Relaxed point defects in Cu2CdGeSe4 (Pmn21)

Each is one defect in a periodic cell, named by the atoms that it adds and removes. Nearby atoms may have rearranged, and its site needn't be the most stable one. Unless it was free, the lattice is the bulk crystal's, which may come from another functional.

One Se vacancy (Cd6Cu12Ge6Se23, charge -2), loosely relaxed in r2SCAN+rVV10:
47
Lattice="0 6.8505 -6.5921 8.0634 0 -6.5921 -8.0634 -6.8505 -6.5921" pbc="T T T"
Se 0.045 -2.029 -17.479
Se 1.978 1.267 -17.377
Cu -1.954 -1 -16.611
Se 1.877 -1.134 -14.268
Se -1.823 -1.154 -14.203
Se 4.002 1.971 -14.164
Se 0.002 -4.625 -13.967
Se -0.011 2.263 -13.997
Cd -3.949 -2.374 -13.278
Cu 1.912 1.035 -13.274
Cu -1.955 1.057 -13.277
Cd 4.027 4.429 -13.204
Ge 0.045 -2.303 -12.987
Se -2.117 0.908 -10.862
Se 2.052 0.864 -10.871
Se -1.955 -5.563 -10.771
Se 5.898 1.032 -10.81
Se -3.89 -2.252 -10.598
Se 4.105 4.553 -10.556
Se 3.917 -2.345 -10.532
Cd -0.018 -3.259 -10.09
Cu -5.935 -1.042 -10.094
Ge -4.051 2.148 -9.979
Ge 3.966 2.174 -9.963
Ge -3.961 -4.593 -9.948
Cd -0.02 2.254 -9.95
Cu 2.063 5.637 -9.905
Cu 1.778 -1.269 -9.834
Cu -1.794 -1.248 -9.803
Se -4.007 -4.855 -7.555
Se 4.043 1.956 -7.562
Se 6.176 -1.11 -7.51
Se 1.918 5.762 -7.514
Se -1.883 -1.132 -7.424
Se 1.868 -1.099 -7.442
Se -0.019 2.241 -7.29
Ge 0.018 4.574 -6.665
Cu -6.058 -5.663 -6.577
Cd -4.142 -2.361 -6.627
Ge -0.006 -2.36 -6.578
Cu -2.054 1.141 -6.606
Cu 6.081 1.146 -6.562
Cu 2.003 1.174 -6.587
Se -0.016 -2.074 -4.187
Se 2.203 1.053 -4.211
Cd 0.01 2.346 -3.355
Cu -2.112 -1.229 -3.324

One Ge vacancy (Cd6Cu12Ge5Se24, charge -4), relaxed in r2SCAN+rVV10:
47
Lattice="0 6.8505 -6.5921 8.0634 0 -6.5921 -8.0634 -6.8505 -6.5921" pbc="T T T"
Se -0.001 -2.071 -17.433
Cu -2.019 -1.15 -16.533
Se -1.889 -1.123 -14.134
Se 1.912 -1.136 -14.111
Se 3.991 2.067 -14.141
Se -0.011 -4.597 -13.904
Se -0.012 2.426 -13.723
Cu -1.923 1.15 -13.295
Cu 1.898 1.146 -13.307
Cd 3.757 4.609 -13.295
Cd -4.044 -2.378 -13.213
Ge 0.006 -2.269 -13.205
Se 5.896 1.025 -10.878
Se -2.125 1.132 -10.878
Se 2.143 1.089 -10.877
Se -2.11 -5.722 -10.809
Se -0.005 -2.007 -10.841
Se -5.93 1.095 -10.789
Se -3.987 -2.271 -10.582
Se 4.055 -2.282 -10.594
Se 4.029 4.582 -10.587
Ge 4.039 2.244 -9.998
Cd 0.027 2.593 -9.96
Ge -4.05 -4.606 -9.938
Cu -6.032 -1.177 -9.909
Cu 2.085 -1.1 -9.85
Ge -4.002 2.263 -9.933
Cu -2.029 -1.027 -9.819
Cu 1.904 5.565 -9.838
Cd 0.023 -4.452 -9.645
Se -4.017 -4.84 -7.556
Se 4.027 2.039 -7.588
Se -1.727 -1.159 -7.503
Se 1.676 -1.112 -7.547
Se 6.122 -1.107 -7.468
Se 1.887 5.791 -7.471
Se 0.003 2.237 -7.272
Cu -2.055 1.045 -6.769
Cd -3.845 -2.267 -6.692
Cu 2.019 1.024 -6.664
Ge -0.032 4.56 -6.659
Cu -6.054 -5.655 -6.578
Cu 6.024 1.152 -6.616
Se 0 -1.957 -4.433
Se 2.179 0.98 -4.239
Cd 0 2.258 -3.388
Cu -1.913 -1.231 -3.281

One Ge vacancy (Cd6Cu12Ge5Se24, charge -2, atomic moments summing to 1.6 μB), relaxed in r2SCAN+rVV10:
47
Lattice="0 6.8505 -6.5921 8.0634 0 -6.5921 -8.0634 -6.8505 -6.5921" pbc="T T T"
Se 0.003 -2.051 -17.415
Cu -2.035 -1.154 -16.527
Se -1.875 -1.092 -14.129
Se 1.926 -1.086 -14.103
Se 4.006 2.045 -14.132
Se -0.01 -4.578 -13.903
Se -0.012 2.46 -13.732
Cu -1.924 1.164 -13.284
Cu 1.902 1.184 -13.289
Cd 3.807 4.589 -13.254
Cd -4.049 -2.371 -13.22
Ge 0.02 -2.261 -13.23
Se 0.02 -2.024 -10.867
Se -2.122 1.112 -10.852
Se -2.109 -5.741 -10.819
Se 5.891 1.008 -10.833
Se -5.938 1.084 -10.79
Se 2.111 1.094 -10.846
Se -3.99 -2.292 -10.574
Se 4.069 -2.295 -10.571
Se 4.005 4.578 -10.56
Ge 4.02 2.238 -9.981
Ge -4.038 -4.628 -9.941
Cu -6.013 -1.175 -9.903
Cu -1.981 -1.104 -9.876
Cu 2.079 -1.121 -9.872
Ge -4.014 2.24 -9.939
Cd 0.004 2.625 -9.935
Cu 1.84 5.569 -9.884
Cd 0.012 -4.463 -9.685
Se -1.763 -1.096 -7.556
Se 1.712 -1.115 -7.572
Se 4.019 2.019 -7.57
Se -4.019 -4.826 -7.548
Se 6.141 -1.111 -7.481
Se 1.875 5.795 -7.496
Se -0.004 2.271 -7.264
Cd -3.852 -2.282 -6.661
Cu 2.006 1.028 -6.664
Cu -2.059 1.059 -6.688
Cu -6.056 -5.661 -6.586
Cu 6.036 1.145 -6.634
Ge -0.02 4.583 -6.626
Se -0.018 -1.979 -4.534
Se 2.168 0.984 -4.233
Cd -0.002 2.28 -3.384
Cu -1.871 -1.27 -3.297

One Ge vacancy (Cd6Cu12Ge5Se24, charge -3, atomic moments summing to 0.8 μB), relaxed in r2SCAN+rVV10:
47
Lattice="0 6.8505 -6.5921 8.0634 0 -6.5921 -8.0634 -6.8505 -6.5921" pbc="T T T"
Se 0.001 -2.063 -17.423
Cu -2.027 -1.149 -16.531
Se -1.889 -1.116 -14.129
Se 1.911 -1.092 -14.103
Se 4.014 2.053 -14.129
Se -0.004 -4.585 -13.908
Se -0.023 2.441 -13.729
Cu -1.919 1.151 -13.293
Cu 1.918 1.186 -13.29
Cd 3.764 4.613 -13.27
Cd -4.052 -2.382 -13.219
Ge 0.007 -2.265 -13.218
Se 0.042 -2.006 -10.854
Se -2.124 1.118 -10.857
Se 2.135 1.097 -10.861
Se -2.109 -5.727 -10.82
Se 5.895 1.017 -10.842
Se -5.938 1.089 -10.785
Se -3.99 -2.283 -10.578
Se 4.064 -2.292 -10.589
Se 4.011 4.593 -10.572
Ge 4.031 2.258 -9.988
Cd 0.017 2.614 -9.953
Ge -4.045 -4.619 -9.945
Cu -6.023 -1.176 -9.902
Cu -1.979 -1.087 -9.878
Ge -4.009 2.246 -9.936
Cu 1.858 5.58 -9.863
Cu 2.115 -1.094 -9.828
Cd 0.012 -4.446 -9.668
Se -4.019 -4.852 -7.557
Se -1.788 -1.115 -7.551
Se 4.033 2.031 -7.589
Se 1.659 -1.135 -7.545
Se 6.124 -1.119 -7.47
Se 1.873 5.787 -7.483
Se 0.016 2.257 -7.274
Cd -3.872 -2.307 -6.674
Cu 2.02 1.009 -6.676
Cu -2.042 1.061 -6.706
Cu -6.058 -5.661 -6.577
Cu 6.037 1.143 -6.631
Ge -0.029 4.569 -6.64
Se -0.019 -1.963 -4.485
Se 2.18 0.982 -4.25
Cd 0.011 2.268 -3.389
Cu -1.895 -1.25 -3.278

One Ge vacancy (Cd6Cu12Ge5Se24, charge -1, atomic moments summing to 0.8 μB), relaxed in r2SCAN+rVV10:
47
Lattice="0 6.8505 -6.5921 8.0634 0 -6.5921 -8.0634 -6.8505 -6.5921" pbc="T T T"
Se 0.002 -2.047 -17.409
Cu -2.046 -1.158 -16.529
Se -1.87 -1.087 -14.129
Se 1.925 -1.077 -14.114
Se 4.001 2.05 -14.12
Se -0.004 -4.575 -13.9
Se -0.004 2.464 -13.723
Cu -1.911 1.167 -13.28
Cu 1.91 1.176 -13.276
Cd -4.046 -2.365 -13.212
Ge 0.022 -2.263 -13.24
Cd 3.818 4.603 -13.242
Se 0.027 -2.029 -10.876
Se -2.107 -5.745 -10.821
Se 5.895 1.015 -10.836
Se -5.945 1.084 -10.789
Se -2.121 1.112 -10.837
Se 2.105 1.092 -10.839
Se -3.976 -2.297 -10.558
Se 4.078 -2.292 -10.57
Se 3.99 4.576 -10.555
Ge 4.015 2.236 -9.969
Ge -4.028 -4.635 -9.937
Cu -6.004 -1.179 -9.915
Cu -1.954 -1.112 -9.878
Cu 2.081 -1.127 -9.87
Ge -4.023 2.231 -9.938
Cd -0.001 2.628 -9.927
Cu 1.81 5.576 -9.914
Cd 0.005 -4.468 -9.687
Se -1.771 -1.085 -7.562
Se 1.7 -1.122 -7.578
Se 4.016 2.018 -7.562
Se -4.012 -4.831 -7.54
Se 6.146 -1.11 -7.48
Se 1.874 5.793 -7.509
Se -0.013 2.272 -7.262
Cd -3.865 -2.292 -6.662
Cu 1.995 1.02 -6.677
Cu -2.073 1.059 -6.69
Cu -6.054 -5.667 -6.588
Cu 6.04 1.147 -6.638
Ge -0.01 4.584 -6.618
Se -0.037 -1.984 -4.57
Se 2.172 0.991 -4.242
Cd 0.005 2.287 -3.379
Cu -1.861 -1.26 -3.297

One interstitial Se atom (Cd6Cu12Ge6Se25, charge -2), loosely relaxed in r2SCAN+rVV10:
49
Lattice="0 6.8505 -6.5921 8.0634 0 -6.5921 -8.0634 -6.8505 -6.5921" pbc="T T T"
Se -0.142 -2.159 -17.544
Cu -2.088 -1.096 -16.518
Ge 0.195 -2.106 -14.488
Se -2.005 -1.016 -14.135
Se 4.177 2.296 -14.03
Se -0.015 -4.559 -13.908
Se 0.083 2.235 -13.781
Cd -4.005 -2.386 -13.251
Cu -1.981 1.179 -13.182
Cu 2.164 1.216 -13.147
Cd 4.149 4.711 -13.138
Se 1.156 -1.31 -12.447
Se 5.892 1.06 -10.862
Se -2.08 -5.744 -10.838
Se -5.941 1.07 -10.841
Se -2.236 1.06 -10.793
Se 2.226 1.073 -10.737
Se -4.177 -2.353 -10.644
Se -0.308 -1.984 -10.513
Se 3.993 4.583 -10.519
Se 3.955 -2.282 -10.431
Cd -0.015 2.266 -9.999
Ge -3.992 -4.612 -9.94
Cd 0.064 -4.444 -9.866
Cu -6.309 -1.283 -9.856
Ge 4.073 2.279 -9.893
Ge -4.071 2.259 -9.831
Cu 1.961 5.671 -9.837
Cu 1.855 -1.197 -9.72
Cu -2.375 -1.098 -9.656
Se -5.115 -0.624 -7.941
Se -4.027 -4.872 -7.553
Se 6.24 -0.942 -7.577
Se 4.044 1.989 -7.524
Se 1.886 5.799 -7.472
Se 1.928 -1.008 -7.375
Se -0.003 2.26 -7.357
Se -1.916 -1.172 -7.327
Cu -1.972 1.129 -6.65
Ge -0.035 4.591 -6.732
Cu -6.086 -5.607 -6.612
Ge 0.051 -2.265 -6.599
Cu 1.979 1.262 -6.584
Cu 6.071 1.271 -6.592
Cd -4.206 -2.519 -6.443
Se -0.033 -2.07 -4.201
Se 2.214 1.012 -4.232
Cu -2.069 -1.163 -3.345
Cd 0.024 2.175 -3.326

One interstitial Se atom (Cd6Cu12Ge6Se25, charge -1, atomic moments summing to 0.8 μB), loosely relaxed in r2SCAN+rVV10:
49
Lattice="0 6.8505 -6.5921 8.0634 0 -6.5921 -8.0634 -6.8505 -6.5921" pbc="T T T"
Cu -2.107 -1.03 -16.582
Ge 0.236 -2.112 -14.426
Se -1.923 -0.978 -14.206
Se -0.008 -4.528 -13.961
Se 4.109 2.236 -14.025
Se 0.098 2.238 -13.788
Cd -3.945 -2.347 -13.297
Cu -1.967 1.195 -13.174
Cu 2.115 1.035 -13.145
Cd 4.174 4.667 -13.136
Se 1.23 -1.311 -12.427
Se 7.875 4.693 -10.963
Se -2.093 -5.679 -10.852
Se 5.846 1.035 -10.857
Se -5.986 1.064 -10.835
Se -2.262 1.051 -10.779
Se -4.197 -2.34 -10.675
Se 2.191 1.118 -10.704
Se -0.348 -1.939 -10.563
Se 3.991 4.595 -10.519
Se 3.936 -2.293 -10.388
Cd -0.063 2.292 -9.958
Ge -4.015 -4.601 -9.944
Cd 0.058 -4.383 -9.865
Ge 4.061 2.295 -9.881
Ge -4.113 2.235 -9.836
Cu 1.957 5.677 -9.839
Cu -6.362 -1.469 -9.748
Cu 1.813 -1.173 -9.742
Cu -2.422 -1.099 -9.618
Se -5.029 -0.657 -8.02
Se -4.007 -4.864 -7.555
Se 6.261 -0.949 -7.555
Se 4.036 2.013 -7.516
Se 1.923 5.835 -7.474
Se 1.959 -1.023 -7.388
Se -1.84 -1.18 -7.318
Se -0.015 2.27 -7.318
Ge 0.017 4.607 -6.738
Cu -6.08 -5.571 -6.61
Ge 0.111 -2.28 -6.571
Cu -2.003 1.126 -6.646
Cu 1.978 1.235 -6.591
Cu 6.08 1.287 -6.619
Cd -4.1 -2.503 -6.411
Se -0.041 -2.054 -4.189
Se 2.208 1.013 -4.236
Cd -0.008 2.162 -3.392
Cu -2.085 -1.181 -3.316

One interstitial Cd atom (Cd7Cu12Ge6Se24, charge +2), relaxed in r2SCAN+rVV10:
49
Lattice="0 6.8505 -6.5921 8.0634 0 -6.5921 -8.0634 -6.8505 -6.5921" pbc="T T T"
Se -0.032 -1.98 -17.449
Cu -2.014 -1.118 -16.48
Se 4.013 2.122 -14.176
Se -1.838 -1.103 -14.103
Se 1.943 -1.114 -14.119
Se -0.004 -4.567 -13.855
Se -0.038 2.311 -13.875
Cd -4.041 -2.316 -13.173
Ge 0.008 -2.267 -13.195
Cu -1.974 1.116 -13.209
Cu 1.941 1.216 -13.185
Cd 4.009 4.601 -13.176
Cd 4.014 -0.108 -12.235
Se -2.108 -5.775 -10.872
Se 0.037 -1.98 -10.828
Se -5.956 1.026 -10.825
Se -2.154 1.026 -10.839
Se 5.951 1.214 -10.752
Se 2.088 1.19 -10.716
Se 4.076 -2.357 -10.613
Se -4.008 -2.302 -10.524
Se 4.045 4.645 -10.544
Ge -4.004 -4.648 -10.012
Ge -4.056 2.138 -9.979
Cd -0.005 -4.458 -9.929
Cu -6.038 -1.202 -9.933
Cu -2.003 -1.187 -9.907
Cu 2.092 -1.152 -9.95
Cd -0.194 2.502 -9.88
Cu 2.017 5.697 -9.882
Ge 4.027 2.379 -9.848
Se -4.027 -5.133 -7.663
Se 6.182 -1.08 -7.553
Se 1.868 -1.044 -7.573
Se -1.938 -1.132 -7.509
Se 4.04 2.059 -7.509
Se 1.864 5.766 -7.52
Se 0.015 2.281 -7.279
Cd -4.052 -2.773 -6.767
Cu 6.047 1.139 -6.659
Cu -1.999 1.215 -6.651
Cu -6.101 -5.705 -6.603
Ge 0.018 -2.232 -6.631
Cu 2.015 1.159 -6.637
Ge -0.016 4.6 -6.641
Se -0.003 -1.941 -4.271
Se 2.164 1.041 -4.275
Cu -2.034 -1.096 -3.358
Cd 0.204 2.47 -3.276

One interstitial Cd atom (Cd7Cu12Ge6Se24, charge +1, atomic moments summing to 0.7 μB), relaxed in r2SCAN+rVV10:
49
Lattice="0 6.8505 -6.5921 8.0634 0 -6.5921 -8.0634 -6.8505 -6.5921" pbc="T T T"
Se -0.033 -1.966 -17.455
Cu -2.013 -1.114 -16.473
Se -1.855 -1.107 -14.098
Se 1.898 -1.121 -14.139
Se 4.016 2.059 -14.091
Se -0.039 2.299 -13.881
Se 0.004 -4.58 -13.85
Cd -4.056 -2.309 -13.175
Ge 0.001 -2.277 -13.207
Cu -1.981 1.117 -13.204
Cu 1.916 1.194 -13.158
Cd 4.016 4.547 -13.176
Cd 4.008 -0.075 -12.195
Se -2.109 -5.776 -10.874
Se 0.056 -2.011 -10.836
Se -5.956 0.977 -10.817
Se -2.145 1.012 -10.843
Se 4.059 -2.294 -10.696
Se 2.04 1.24 -10.679
Se 5.987 1.251 -10.706
Se -3.989 -2.312 -10.533
Se 4.045 4.659 -10.542
Ge -4.007 -4.656 -10.009
Cu 2.084 -1.108 -9.966
Cd 0.027 -4.489 -9.938
Cu -6.022 -1.249 -9.933
Cu -1.978 -1.198 -9.926
Ge -4.061 2.171 -9.945
Cd -0.23 2.526 -9.892
Cu 2.01 5.694 -9.889
Ge 4.021 2.386 -9.847
Se -4.029 -5.105 -7.656
Se 1.902 -1.058 -7.576
Se 6.168 -1.094 -7.568
Se -1.891 -1.132 -7.54
Se 4.042 2.065 -7.5
Se 1.854 5.767 -7.528
Se 0.014 2.28 -7.283
Cd -4.044 -2.715 -6.793
Ge 0.033 -2.237 -6.655
Cu 6.048 1.127 -6.664
Cu -6.092 -5.713 -6.586
Cu -1.964 1.182 -6.614
Cu 2.015 1.151 -6.644
Ge -0.026 4.597 -6.643
Se -0.01 -1.918 -4.292
Se 2.151 1.049 -4.276
Cu -2.047 -1.086 -3.376
Cd 0.194 2.491 -3.27

One interstitial Ge atom (Cd6Cu12Ge7Se24, charge +1, atomic moments summing to 0.7 μB), relaxed in r2SCAN+rVV10:
49
Lattice="0 6.8505 -6.5921 8.0634 0 -6.5921 -8.0634 -6.8505 -6.5921" pbc="T T T"
Se -0.041 -1.966 -17.465
Cu -2.009 -1.111 -16.468
Se -1.862 -1.111 -14.096
Se 1.904 -1.111 -14.111
Se 4.021 2.186 -14.072
Se -0.004 -4.588 -13.859
Se -0.009 2.273 -13.892
Cd -4.051 -2.328 -13.169
Ge -0.007 -2.283 -13.189
Cu -1.982 1.122 -13.241
Cu 1.988 1.195 -13.152
Cd 4.023 4.667 -13.145
Ge 4.012 -0.017 -12.232
Se -2.118 -5.782 -10.874
Se -2.11 1.015 -10.869
Se 0.036 -2.032 -10.812
Se -5.95 0.967 -10.82
Se 4.055 -2.336 -10.679
Se 2.07 1.155 -10.69
Se 5.987 1.2 -10.703
Se -3.993 -2.313 -10.528
Se 4.043 4.681 -10.522
Ge -4.015 -4.657 -10.007
Cu 2.093 -1.168 -9.975
Ge -4.04 2.148 -9.953
Cd 0.029 -4.514 -9.946
Cu -6.031 -1.265 -9.919
Cu -1.992 -1.182 -9.916
Ge 4.024 2.389 -9.853
Cd -0.189 2.504 -9.92
Cu 2.004 5.707 -9.891
Se -4.041 -5.074 -7.647
Se 6.19 -1.07 -7.581
Se 1.885 -1.041 -7.589
Se -1.884 -1.106 -7.523
Se 4.031 2.049 -7.499
Se 1.865 5.753 -7.529
Se -0.033 2.267 -7.306
Cd -4.027 -2.678 -6.785
Ge 0.041 -2.25 -6.652
Cu 6.044 1.134 -6.66
Cu 1.981 1.171 -6.655
Ge -0.025 4.591 -6.655
Cu -6.1 -5.732 -6.593
Cu -2.027 1.186 -6.561
Se -0.004 -1.934 -4.284
Se 2.137 1.054 -4.286
Cu -2.074 -1.128 -3.393
Cd 0.197 2.505 -3.271

Se in place of one Cu atom (Cd6Cu11Ge6Se25, charge +1), relaxed in r2SCAN+rVV10:
48
Lattice="0 6.8505 -6.5921 8.0634 0 -6.5921 -8.0634 -6.8505 -6.5921" pbc="T T T"
Se -0.01 -2.067 -17.494
Se 2.088 1.02 -17.153
Cu -1.991 -1.176 -16.533
Se 1.844 -1.053 -14.161
Se -1.973 -1.045 -14.157
Se 4.076 1.978 -14.113
Se -0.232 -4.434 -13.948
Se 0.03 2.292 -13.844
Cd -4.144 -2.393 -13.303
Ge -0.093 -2.115 -13.239
Cu -1.928 1.123 -13.172
Cu 2.032 1.162 -13.203
Cd 3.997 4.458 -13.222
Se -2.107 -5.808 -10.861
Se -0.01 -1.965 -10.865
Se 5.922 1.04 -10.832
Se -2.179 1.079 -10.815
Se 2.16 1.057 -10.826
Se -3.985 -2.282 -10.657
Se 4.027 -2.274 -10.555
Se 4.086 4.525 -10.59
Ge -4.002 -4.601 -10.068
Ge 4.053 2.223 -9.952
Cd -0.112 -4.387 -9.861
Cu -6.039 -1.33 -9.931
Cu 2.021 -1.164 -9.909
Cu -2.017 -1.148 -9.895
Ge -4.007 2.286 -9.878
Cd 0.012 2.359 -9.933
Cu 2.04 5.504 -9.897
Se -3.757 -4.713 -7.696
Se 4.056 1.97 -7.569
Se 1.824 5.731 -7.573
Se 6.18 -1.166 -7.547
Se -1.885 -1.085 -7.527
Se 1.88 -1.092 -7.538
Se 0.029 2.199 -7.291
Ge 0.02 4.518 -6.705
Cd -4.082 -2.296 -6.602
Ge -0.009 -2.245 -6.634
Cu 6.031 1.033 -6.641
Cu -1.969 1.13 -6.613
Cu 2.039 1.114 -6.582
Se -6.076 -4.907 -6.36
Se -0.014 -2.017 -4.268
Se 2.207 0.944 -4.208
Cd 0.071 2.29 -3.494
Cu -2.025 -1.175 -3.332

Cu in place of one Se atom (Cd6Cu13Ge6Se23, charge -1), loosely relaxed in r2SCAN+rVV10:
48
Lattice="0 6.8505 -6.5921 8.0634 0 -6.5921 -8.0634 -6.8505 -6.5921" pbc="T T T"
Se 0.046 -1.995 -17.5
Se 1.967 1.333 -17.418
Cu -1.951 -0.922 -16.721
Se 1.888 -1.124 -14.366
Se -1.892 -1.094 -14.336
Se 3.955 1.949 -14.147
Se 0 -4.573 -13.975
Se 0.001 2.287 -13.948
Cd -3.97 -2.353 -13.306
Ge -0.014 -2.225 -13.233
Cu 1.847 0.947 -13.185
Cu -1.922 1.036 -13.241
Cd 4.048 4.404 -13.201
Cu 0.066 -1.09 -11.2
Se -1.952 -5.475 -10.812
Se 1.992 0.818 -10.796
Se -2.106 0.878 -10.836
Se 5.894 1.063 -10.802
Se -3.909 -2.218 -10.631
Se 4.112 4.594 -10.568
Se 3.956 -2.343 -10.525
Cu -5.942 -0.979 -10.174
Ge -3.97 -4.545 -9.951
Ge -4.06 2.16 -9.953
Ge 3.97 2.223 -9.973
Cd -0.004 -3.428 -9.938
Cd -0.044 2.294 -9.902
Cu 2.083 5.673 -9.898
Cu -1.851 -1.295 -9.717
Cu 1.897 -1.338 -9.681
Se -3.969 -4.832 -7.566
Se 4.029 1.985 -7.573
Se 6.161 -1.074 -7.499
Se 1.909 5.819 -7.517
Se -1.903 -1.13 -7.361
Se 1.877 -1.085 -7.339
Se -0.036 2.265 -7.257
Ge 0.015 4.609 -6.681
Cu -6.037 -5.581 -6.618
Cd -4.181 -2.366 -6.617
Cu -2.084 1.162 -6.595
Cu 1.999 1.213 -6.572
Cu 6.073 1.193 -6.599
Ge -0.012 -2.326 -6.514
Se 2.214 1.087 -4.201
Se -0.011 -2.043 -4.137
Cd 0.014 2.384 -3.385
Cu -2.101 -1.187 -3.302

Cu in place of one Se atom (Cd6Cu13Ge6Se23, charge -3), loosely relaxed in r2SCAN+rVV10:
48
Lattice="0 6.8505 -6.5921 8.0634 0 -6.5921 -8.0634 -6.8505 -6.5921" pbc="T T T"
Se 0.031 -2.014 -17.506
Se 1.867 1.281 -17.415
Cu -1.954 -0.944 -16.766
Se -1.91 -1.079 -14.395
Se 1.878 -1.09 -14.33
Se 3.928 1.991 -14.092
Se 0.008 2.304 -13.972
Se -0.018 -4.474 -13.932
Cu -1.974 1.089 -13.356
Cd -3.964 -2.325 -13.334
Ge -0.051 -2.093 -13.156
Cu 1.889 1.028 -13.157
Cd 4.031 4.422 -13.185
Cu 0.033 -1.073 -11.06
Se -1.712 0.656 -11.006
Se -1.936 -5.486 -10.798
Se 1.869 0.684 -10.802
Se 5.959 1.067 -10.76
Se -3.962 -2.214 -10.65
Se 4.105 4.653 -10.583
Se 4.005 -2.369 -10.504
Cu -5.996 -1 -10.123
Cd 0.067 -3.477 -9.984
Ge -3.979 1.988 -10.015
Ge 3.905 2.184 -10.033
Ge -3.956 -4.541 -9.948
Cd -0.018 2.312 -9.91
Cu 2.077 5.692 -9.908
Cu -1.922 -1.464 -9.685
Cu 1.939 -1.516 -9.681
Se 4.039 2.03 -7.567
Se -4.016 -4.778 -7.546
Se 6.16 -1.047 -7.496
Se 1.901 5.844 -7.526
Se -1.908 -1.089 -7.366
Se 1.877 -1.05 -7.358
Se -0.051 2.285 -7.265
Ge 0.009 4.625 -6.688
Cu -6.083 -5.574 -6.603
Cu 6.072 1.223 -6.594
Cu 2.005 1.251 -6.583
Cd -4.19 -2.297 -6.539
Ge -0.01 -2.313 -6.547
Cu -2.117 1.199 -6.55
Se 0.008 -2.044 -4.151
Se 2.212 1.11 -4.201
Cu -2.078 -1.195 -3.304
Cd 0.023 2.389 -3.335

Cu in place of one Se atom (Cd6Cu13Ge6Se23, charge -2, atomic moments summing to 0.7 μB), loosely relaxed in r2SCAN+rVV10:
48
Lattice="0 6.8505 -6.5921 8.0634 0 -6.5921 -8.0634 -6.8505 -6.5921" pbc="T T T"
Se 0.039 -2.006 -17.504
Se 1.946 1.304 -17.425
Cu -1.959 -0.943 -16.76
Se -1.907 -1.098 -14.383
Se 1.878 -1.096 -14.344
Se 3.94 1.982 -14.119
Se 0.006 2.291 -13.959
Se -0.013 -4.5 -13.934
Cd -3.972 -2.336 -13.331
Cu -1.94 1.044 -13.301
Ge -0.04 -2.125 -13.171
Cu 1.884 0.998 -13.167
Cd 4.039 4.423 -13.199
Cu 0.013 -1.039 -11.09
Se -1.891 0.733 -10.912
Se -1.946 -5.486 -10.805
Se 1.964 0.755 -10.792
Se 5.937 1.074 -10.78
Se -3.948 -2.237 -10.647
Se 4.098 4.617 -10.579
Se 3.976 -2.34 -10.533
Cu -5.967 -0.989 -10.144
Cd 0.06 -3.452 -9.965
Ge -3.998 2.095 -9.987
Ge 3.95 2.203 -9.997
Ge -3.962 -4.558 -9.942
Cd -0.017 2.29 -9.911
Cu 2.071 5.681 -9.91
Cu -1.926 -1.407 -9.683
Cu 1.928 -1.432 -9.685
Se 4.033 2.004 -7.569
Se -3.985 -4.818 -7.548
Se 6.16 -1.058 -7.507
Se 1.897 5.834 -7.528
Se -1.908 -1.105 -7.353
Se 1.869 -1.068 -7.35
Se -0.046 2.276 -7.266
Ge 0.007 4.616 -6.686
Cu -6.07 -5.581 -6.618
Cd -4.191 -2.337 -6.596
Cu -2.106 1.193 -6.574
Cu 1.996 1.232 -6.579
Cu 6.076 1.207 -6.595
Ge -0.015 -2.327 -6.533
Se 2.21 1.094 -4.202
Se -0.009 -2.055 -4.147
Cu -2.095 -1.186 -3.316
Cd 0.028 2.393 -3.339

Cu in place of one Ge atom (Cd6Cu13Ge5Se24, charge -3), relaxed in r2SCAN+rVV10:
48
Lattice="0 6.8505 -6.5921 8.0634 0 -6.5921 -8.0634 -6.8505 -6.5921" pbc="T T T"
Se -0.001 -2.048 -17.434
Cu -2.015 -1.157 -16.511
Se -1.894 -1.122 -14.118
Se 1.909 -1.137 -14.117
Se 4.015 2.068 -14.148
Se -0.014 -4.599 -13.895
Se 0.005 2.252 -13.809
Cu 1.998 1.13 -13.259
Cd 3.842 4.58 -13.265
Cd -4.046 -2.398 -13.218
Ge 0.002 -2.27 -13.219
Cu -1.996 1.146 -13.249
Se 5.899 1.05 -10.862
Se -2.123 1.132 -10.86
Se 2.149 1.086 -10.861
Se -2.125 -5.743 -10.814
Se -0.006 -2.001 -10.845
Se -5.917 1.087 -10.797
Se -4.002 -2.27 -10.584
Se 4.058 -2.282 -10.602
Se 4.036 4.584 -10.584
Ge 4.036 2.252 -9.976
Ge -4.037 -4.597 -9.939
Cu -6.035 -1.174 -9.909
Cu -2.027 -1.072 -9.894
Cu 2.064 -1.142 -9.911
Ge -4.008 2.266 -9.939
Cd 0.032 2.509 -9.922
Cd 0.018 -4.454 -9.754
Cu 1.979 5.634 -9.847
Se -4.029 -4.85 -7.557
Se 1.793 -1.07 -7.573
Se 4.026 2.014 -7.58
Se -1.844 -1.087 -7.549
Se 6.147 -1.096 -7.479
Se 1.896 5.794 -7.478
Se 0.007 2.245 -7.247
Cd -3.901 -2.317 -6.676
Cu -2.038 1.105 -6.694
Ge -0.017 4.577 -6.654
Cu -6.067 -5.66 -6.58
Cu -0.022 -2.314 -6.644
Cu 2.008 1.073 -6.623
Cu 6.03 1.152 -6.614
Se 0.002 -1.974 -4.284
Se 2.174 1.015 -4.229
Cd 0.002 2.295 -3.371
Cu -1.979 -1.174 -3.29
